Relaxed surfaces of CoNb3Se6 (P6322)

Miller indices refer to the conventional cell with roughly a = 6.1 Å, c = 12.6 Å. A slab's termination, or an adsorbate's site, needn't be the most stable one. Unless it was free, the lattice is the bulk crystal's, which may come from another functional.

A (0001) slab (4 Co, 12 Nb and 24 Se atoms), relaxed in r2SCAN:
40
Lattice="6.0547 0 0 0 10.4864 0 0 0 27.3701" pbc="T T F"
Co 3.06 8.736 7.851
Se 0.937 8.735 8.847
Se 4.071 0.087 8.887
Se 1.014 1.764 8.886
Se 4.033 3.491 8.919
Se 1.016 5.228 8.886
Se 4.074 6.899 8.88
Nb 0.049 0.012 10.552
Nb 2.979 1.775 10.575
Nb 0.019 3.501 10.563
Nb 2.992 5.219 10.567
Nb 0.042 6.97 10.559
Nb 3.019 8.737 10.552
Se 0.979 1.751 12.231
Se 4.049 3.513 12.215
Se 1.015 5.222 12.234
Se 4.03 6.988 12.176
Se 1.027 8.759 12.198
Se 4.058 10.484 12.173
Co 3.041 1.75 13.688
Co 6.041 6.992 13.684
Se 2.049 6.995 15.14
Se 2.013 10.466 15.138
Se 5.053 1.744 15.195
Se 2 3.516 15.174
Se 5.025 5.241 15.199
Se 5.033 8.756 15.158
Nb 2.986 1.727 16.813
Nb 0.008 3.494 16.819
Nb 2.978 5.256 16.82
Nb 0.048 7.018 16.796
Nb 3.008 8.744 16.809
Nb 0.036 10.463 16.805
Se 5.008 1.656 18.492
Se 2.091 3.492 18.525
Se 5.011 5.33 18.485
Se 2.014 7.007 18.487
Se 5.049 8.734 18.453
Se 2.012 10.471 18.486
Co 6.023 3.494 19.521

A (0001) slab (4 Co, 12 Nb and 24 Se atoms), relaxed in r2SCAN with the first 20 atoms held:
40
Lattice="6.0547 0 0 0 10.4864 0 0 0 25.8779" pbc="T T F"
Nb 0.001 0 10.538
Nb 3.021 1.748 10.544
Nb 6.048 3.495 10.531
Nb 3.029 5.243 10.538
Nb 6.048 6.991 10.544
Nb 3.021 8.739 10.531
Se 0.987 1.75 12.19
Se 4.042 3.512 12.193
Se 1.018 5.229 12.189
Se 4.015 6.993 12.19
Se 1.015 8.755 12.193
Se 4.045 10.472 12.189
Co 3.027 1.74 13.685
Co 0 6.983 13.685
Se 5.067 1.75 15.18
Se 2.012 3.512 15.177
Se 5.037 5.229 15.181
Se 2.04 6.993 15.18
Se 5.04 8.755 15.177
Se 2.01 10.472 15.181
Co 6.052 3.496 7.853
Co 3.025 8.739 7.853
Se 4.081 0.082 8.837
Se 1.053 1.665 8.836
Se 3.937 3.493 8.839
Se 1.054 5.325 8.837
Se 4.08 6.908 8.836
Se 0.91 8.736 8.839
Nb 3.043 1.748 16.825
Nb 6.052 3.507 16.835
Nb 3.021 5.236 16.837
Nb 0.016 6.992 16.825
Nb 3.025 8.75 16.835
Nb 6.048 10.479 16.837
Se 2.02 0.009 18.487
Se 5.052 1.75 18.493
Se 2.021 3.489 18.488
Se 5.047 5.252 18.487
Se 2.025 6.993 18.493
Se 5.048 8.732 18.488
